Relaxed structures: Ti2CF2

One point defect at a time was put into Ti2CF2: C vacancy; F interstitial. The perfect cell has 35 atoms. Its lattice was held, and the atoms relaxed.

Ti2CF2 (P-3m1), relaxed in rVV10:
{"group": "P-3m1", "cell": {"a": 3.074, "c": 6.998}, "sites": [["C", "1a", 0, 0, 0], ["F", "2d", "1/3", "2/3", 0.6589], ["Ti", "2d", "1/3", "2/3", 0.1633]]}

A neutral C vacancy in Ti2CF2 (P-3m1), 35-atom cell, relaxed in r2SCAN+D3(BJ):
{"group": "P-3", "cell": {"a": 8.028, "c": 6.925}, "sites": [["C", "6g", 0.1423, 0.4284, 0.0004], ["F", "2d", "1/3", "2/3", 0.3404], ["F", "6g", 0.0474, 0.8119, 0.3419], ["F", "6g", 0.0947, 0.6181, 0.6599], ["Ti", "2d", "1/3", "2/3", 0.8366], ["Ti", "6g", 0.0482, 0.811, 0.8333], ["Ti", "6g", 0.0951, 0.6203, 0.1631]]}

A neutral C vacancy in Ti2CF2 (P-3m1), 35-atom cell, relaxed in rVV10:
{"group": "P-3", "cell": {"a": 8.132, "c": 6.998}, "sites": [["C", "6g", 0.1422, 0.7139, 0.9996], ["F", "2d", "1/3", "2/3", 0.6594], ["F", "6g", 0.0473, 0.2348, 0.6584], ["F", "6g", 0.0947, 0.4768, 0.3403], ["Ti", "2d", "1/3", "2/3", 0.163], ["Ti", "6g", 0.0483, 0.2378, 0.1663], ["Ti", "6g", 0.0951, 0.4748, 0.8373]]}

A neutral F interstitial in Ti2CF2 (P-3m1), 35-atom cell, relaxed in r2SCAN+D3(BJ):
36
Lattice="0 0 -6.9254 7.5854 -2.6277 0 1.5171 -7.883 0" pbc="T T T"
Ti 2.906 -3.532 -5.87
Ti 5.927 -8.79 -5.824
Ti 1.389 -6.108 -5.843
Ti 7.506 -6.067 -5.824
Ti 5.969 -3.482 -5.838
Ti 1.463 -0.815 -5.835
Ti 4.544 -6.167 -5.725
F 7.453 -9.624 -4.604
F 2.758 -6.895 -4.604
F 1.395 -4.375 -4.614
F 4.374 -4.3 -4.633
F 7.621 -4.137 -4.622
F 2.841 -2.04 -4.6
F 4.934 -7.753 -4.473
F 6.175 -5.94 -4.429
F 6.011 -8.752 -2.386
F 1.411 -6.111 -2.401
F 4.436 -6.103 -2.387
F 7.53 -6.124 -2.37
F 2.921 -3.525 -2.395
F 5.963 -3.483 -2.395
F 1.437 -0.858 -2.408
Ti 7.49 -9.604 -1.18
Ti 2.932 -6.98 -1.192
Ti 5.975 -6.984 -1.165
Ti 1.399 -4.374 -1.177
Ti 4.436 -4.377 -1.188
Ti 7.502 -4.346 -1.196
Ti 2.94 -1.753 -1.203
C 4.455 -7.864 -0.1
C 5.969 -5.221 -0.068
C 1.417 -2.59 -0.057
C 4.451 -2.624 -0.056
C 7.496 -2.611 -0.051
C 7.454 -7.853 -0.009
C 2.967 -5.283 -0.026

A neutral F interstitial in Ti2CF2 (P-3m1), 35-atom cell, relaxed in rVV10:
36
Lattice="0 0 -6.9985 7.6842 -2.6619 0 1.5368 -7.9857 0" pbc="T T T"
Ti 6.004 -8.902 -5.889
Ti 1.409 -6.188 -5.907
Ti 7.602 -6.148 -5.89
Ti 2.944 -3.576 -5.933
Ti 6.046 -3.524 -5.903
Ti 1.475 -0.829 -5.903
Ti 4.603 -6.247 -5.789
F 7.548 -9.747 -4.652
F 2.8 -6.988 -4.653
F 1.411 -4.434 -4.664
F 4.435 -4.355 -4.68
F 7.714 -4.176 -4.667
F 2.863 -2.066 -4.646
F 5.017 -7.856 -4.513
F 6.268 -6.018 -4.471
F 6.09 -8.867 -2.411
F 1.429 -6.191 -2.428
F 4.493 -6.181 -2.411
F 7.629 -6.206 -2.394
F 2.96 -3.57 -2.422
F 6.04 -3.527 -2.423
F 1.453 -0.871 -2.433
Ti 7.587 -9.731 -1.191
Ti 2.971 -7.071 -1.202
Ti 6.053 -7.076 -1.175
Ti 1.42 -4.433 -1.187
Ti 4.494 -4.434 -1.197
Ti 7.597 -4.405 -1.206
Ti 2.978 -1.774 -1.213
C 4.511 -7.966 -0.101
C 6.046 -5.289 -0.07
C 4.507 -2.658 -0.057
C 1.434 -2.627 -0.06
C 7.593 -2.644 -0.055
C 7.552 -7.956 -0.009
C 3.006 -5.351 -0.026
